Relaxed structures: Pnnm In4Se3(010) on I4/mmm Ba2ZnN2(001)

1 cell of In4Se3(010) on 3 of Ba2ZnN2(001), with [001] along [010]; the film is strained by +1.5% and +0.5% in the plane and −0.9% along its normal. The learned potential PET-MAD placed the film on the substrate, for up to three pairs of terminations. DFT then relaxed up to 6 Å on each side of the interface, with the rest of the substrate held and the rest of the film rigid, and the same atoms of each slab alone.

The interface (24 Ba, 24 In, 24 N, 18 Se and 12 Zn atoms), relaxed in r2SCAN+rVV10:
102
Lattice="4.1458 0 0 0 12.4373 0 0 0 64.8" pbc="T T F"
Ba 0.011 4.144 6.876
Ba 0.011 8.29 6.876
Ba 0.011 12.436 6.876
N 2.083 2.071 7.263
N 2.083 6.216 7.263
N 2.083 10.362 7.263
Zn 2.076 2.073 9.069
Zn 2.076 6.219 9.069
Zn 2.076 10.364 9.069
N 2.069 2.079 10.886
N 2.069 6.224 10.886
N 2.069 10.37 10.886
Ba 4.143 -0.001 11.027
Ba 4.143 4.145 11.027
Ba 4.143 8.291 11.027
Ba 2.073 2.073 13.461
Ba 2.073 6.219 13.461
Ba 2.073 10.364 13.461
N 0 0 13.642
N 0 4.146 13.642
N 0 8.291 13.642
Zn 0 0 15.467
Zn 0 4.146 15.467
Zn 0 8.291 15.467
N 0 0 17.291
N 0 4.146 17.291
N 0 8.291 17.291
Ba 2.073 2.073 17.473
Ba 2.073 6.219 17.473
Ba 2.073 10.364 17.473
Ba 0 0 19.918
Ba 0 4.146 19.918
Ba 0 8.292 19.918
N 2.073 2.073 20.099
N 2.073 6.219 20.099
N 2.073 10.364 20.099
Zn 2.073 2.073 21.924
Zn 2.073 6.219 21.924
Zn 2.073 10.364 21.924
N 2.073 2.073 23.748
N 2.073 6.219 23.748
N 2.073 10.364 23.748
Ba 0 0 23.93
Ba 0 4.146 23.93
Ba 0 8.291 23.93
Ba 2.042 2.069 26.394
Ba 2.075 6.223 26.359
Ba 2.103 10.398 26.423
N 4.015 8.146 26.458
N 0.013 12.38 26.523
N 4.101 4.044 26.679
Zn 0.269 8.437 28.186
Zn 4.014 0.059 28.324
Zn 4.061 4.232 28.47
N 1.055 8.907 29.744
N 3.732 0.319 30.095
N 4.03 4.609 30.263
Ba 1.831 6.478 30.428
Ba 1.681 1.739 30.639
Ba 3.17 10.164 30.753
In 3.816 4.149 32.341
Se 3.801 7.355 32.928
In 1.731 7.263 34.637
Se 1.688 4.725 35.37
In 1.695 8.731 36.981
In 3.764 4.756 37.105
Se 1.688 1.077 37.288
Se 3.769 7.282 38.075
In 1.688 11.161 38.407
In 3.76 2.362 38.555
Se 3.761 10.996 40.114
In 1.693 7.712 40.45
Se 1.692 4.797 40.46
In 3.763 1.115 41.048
In 3.765 4.682 42.121
Se 1.69 1.003 42.709
In 1.693 10.518 42.715
Se 3.76 7.236 43.068
In 3.768 3.179 44.455
In 1.687 7.104 44.798
Se 3.764 10.822 45.105
Se 1.693 4.606 45.723
In 3.767 0.877 46.035
In 1.692 9.409 46.377
Se 1.695 1.012 47.765
In 3.764 4.301 48.106
Se 3.765 7.213 48.126
In 1.693 10.896 48.716
In 1.691 7.325 49.786
In 3.763 1.496 50.37
Se 3.766 11.009 50.374
Se 1.697 4.773 50.725
In 1.698 8.571 52.257
In 3.767 4.939 52.452
Se 1.693 1.179 52.752
Se 3.771 7.346 53.516
In 1.694 11.057 53.531
In 3.768 2.558 53.965
Se 3.766 11.049 55.336
In 3.761 1.166 56.373
In 1.692 10.458 57.612
Se 1.69 0.899 57.974

The strained slab of Pnnm In4Se3(010) alone (24 In and 18 Se atoms), relaxed in r2SCAN+rVV10:
42
Lattice="4.1458 0 0 0 12.4373 0 0 0 38.4" pbc="T T F"
Se 3.759 7.111 6.648
In 3.76 4.258 6.994
In 1.687 7.345 8.251
Se 1.687 4.776 9.255
In 1.687 8.739 10.65
Se 1.689 1.07 11.084
In 3.76 4.792 11.067
Se 3.76 7.337 11.846
In 1.687 11.117 12.179
In 3.762 2.303 12.349
Se 3.76 10.965 13.902
Se 1.69 4.766 14.249
In 1.691 7.68 14.239
In 3.761 1.084 14.837
In 3.763 4.65 15.91
Se 1.688 0.972 16.497
In 1.691 10.486 16.504
Se 3.758 7.205 16.856
In 3.766 3.148 18.244
In 1.685 7.073 18.587
Se 3.763 10.79 18.893
Se 1.692 4.575 19.512
In 3.765 0.846 19.823
In 1.69 9.377 20.166
Se 1.693 0.981 21.553
In 3.762 4.269 21.895
Se 3.763 7.182 21.915
In 1.692 10.864 22.504
In 1.689 7.294 23.574
In 3.761 1.464 24.158
Se 3.764 10.978 24.163
Se 1.695 4.742 24.514
In 1.696 8.54 26.046
In 3.766 4.908 26.241
Se 1.692 1.147 26.54
Se 3.769 7.314 27.305
In 1.693 11.026 27.32
In 3.766 2.526 27.754
Se 3.764 11.018 29.125
In 3.759 1.135 30.162
In 1.69 10.427 31.401
Se 1.688 0.867 31.763
